Relaxed structures: Fm-3m HfC(100) on F-43m ErAuSn(100)

4 cells of HfC(100) on 2 of ErAuSn(100), with [01-1] along [001]; the film is strained by +1.0% and +1.0% in the plane and −0.2% along its normal. The learned potential PET-MAD placed the film on the substrate, for up to three pairs of terminations. DFT then relaxed up to 6 Å on each side of the interface, with the rest of the substrate held and the rest of the film rigid, and the same atoms of each slab alone.

The interface (14 Au, 20 C, 14 Er, 20 Hf and 14 Sn atoms), relaxed in r2SCAN+rVV10:
82
Lattice="4.6795 4.6795 0 -4.6795 4.6795 0 0 0 48" pbc="T T F"
Au -2.339 4.676 7.025
Sn 2.337 2.419 8.245
Sn 2.335 6.942 8.247
Er 0.199 4.683 8.341
Er 4.473 4.684 8.334
Au -0.002 2.341 9.997
Au -0.001 7.025 9.998
Er -2.34 2.343 11.677
Sn 0.012 4.68 11.685
Sn 4.667 4.68 11.685
Er -2.34 7.017 11.676
Au -2.34 4.679 13.367
Au 2.34 4.679 13.367
Er 0 0 15.021
Sn -2.34 2.34 15.021
Sn 2.34 2.34 15.021
Er 0 4.679 15.021
Au 0 2.34 16.676
Au 0 7.019 16.676
Sn 0 0 18.33
Er -2.34 2.34 18.33
Er 2.34 2.34 18.33
Sn 0 4.679 18.33
Au -2.34 4.679 19.984
Au 2.34 4.679 19.984
Er 0 0 21.639
Sn -2.34 2.34 21.639
Sn 2.34 2.34 21.639
Er 0 4.679 21.639
Au 0 2.34 23.293
Au 0 7.019 23.293
Er -2.339 2.339 24.947
Er 2.34 2.339 24.947
Sn 0.001 4.684 24.962
Sn 0.001 9.353 24.962
Au -2.339 4.678 26.614
Au 2.342 4.679 26.614
Sn -2.302 2.339 28.241
Sn 2.314 2.339 28.236
Er 0.001 4.898 28.307
Er 0.001 9.137 28.313
Au 0.01 2.342 29.713
Hf -2.334 2.348 31.727
C -2.313 4.688 31.727
C 2.366 4.686 31.727
Hf -2.295 7.027 31.726
C 0.026 7.028 31.728
C 0.026 2.348 31.817
Hf -4.654 4.665 31.837
Hf 0.026 4.71 31.836
C -2.317 2.348 34.01
Hf 0.026 2.348 34.035
C -4.653 4.683 34.014
Hf -2.313 4.688 34.038
C 0.026 4.693 34.013
Hf 2.366 4.688 34.038
C -2.311 7.027 34.01
Hf 0.026 7.027 34.049
Hf -2.314 2.347 36.33
C 0.027 2.349 36.33
Hf -4.653 4.687 36.33
C -2.313 4.689 36.33
Hf 0.026 4.687 36.33
C 2.366 4.689 36.33
Hf -2.314 7.027 36.33
C 0.027 7.028 36.33
Hf 0.027 2.348 38.602
Hf -2.312 4.688 38.602
Hf 2.367 4.688 38.602
Hf 0.027 7.027 38.602
C -2.315 2.346 38.653
C -4.655 4.686 38.653
C 0.025 4.686 38.653
C -2.315 7.026 38.653
Hf -2.314 2.347 40.85
C 0.026 2.346 40.926
Hf -4.654 4.686 40.85
C -2.314 4.686 40.926
Hf 0.026 4.686 40.85
C 2.366 4.686 40.926
Hf -2.314 7.026 40.85
C 0.026 7.026 40.926

The strained slab of Fm-3m HfC(100) alone (20 C and 20 Hf atoms), relaxed in r2SCAN+rVV10:
40
Lattice="4.6795 4.6795 0 -4.6795 4.6795 0 0 0 22.4" pbc="T T F"
C 0.031 2.348 6.594
C -2.308 4.687 6.594
C 2.371 4.687 6.594
C 0.031 7.027 6.594
Hf -2.308 2.348 6.669
Hf -4.648 4.687 6.669
Hf 0.031 4.687 6.669
Hf -2.308 7.027 6.669
C -2.308 2.348 8.881
Hf 0.031 2.348 8.908
C -4.648 4.688 8.881
Hf -2.308 4.688 8.908
C 0.031 4.688 8.881
Hf 2.371 4.688 8.908
C -2.308 7.027 8.881
Hf 0.031 7.027 8.908
Hf -2.308 2.347 11.201
C 0.032 2.349 11.2
Hf -4.648 4.687 11.201
C -2.308 4.689 11.2
Hf 0.031 4.687 11.201
C 2.372 4.689 11.2
Hf -2.308 7.027 11.201
C 0.032 7.028 11.2
C -2.31 2.347 13.523
Hf 0.033 2.348 13.473
C -4.649 4.686 13.523
Hf -2.307 4.688 13.473
C 0.03 4.686 13.523
Hf 2.372 4.688 13.473
C -2.31 7.026 13.523
Hf 0.032 7.028 13.473
Hf -2.309 2.347 15.721
Hf -4.649 4.687 15.721
Hf 0.031 4.687 15.721
Hf -2.309 7.026 15.721
C 0.031 2.346 15.797
C -2.308 4.686 15.797
C 2.371 4.686 15.797
C 0.031 7.026 15.797
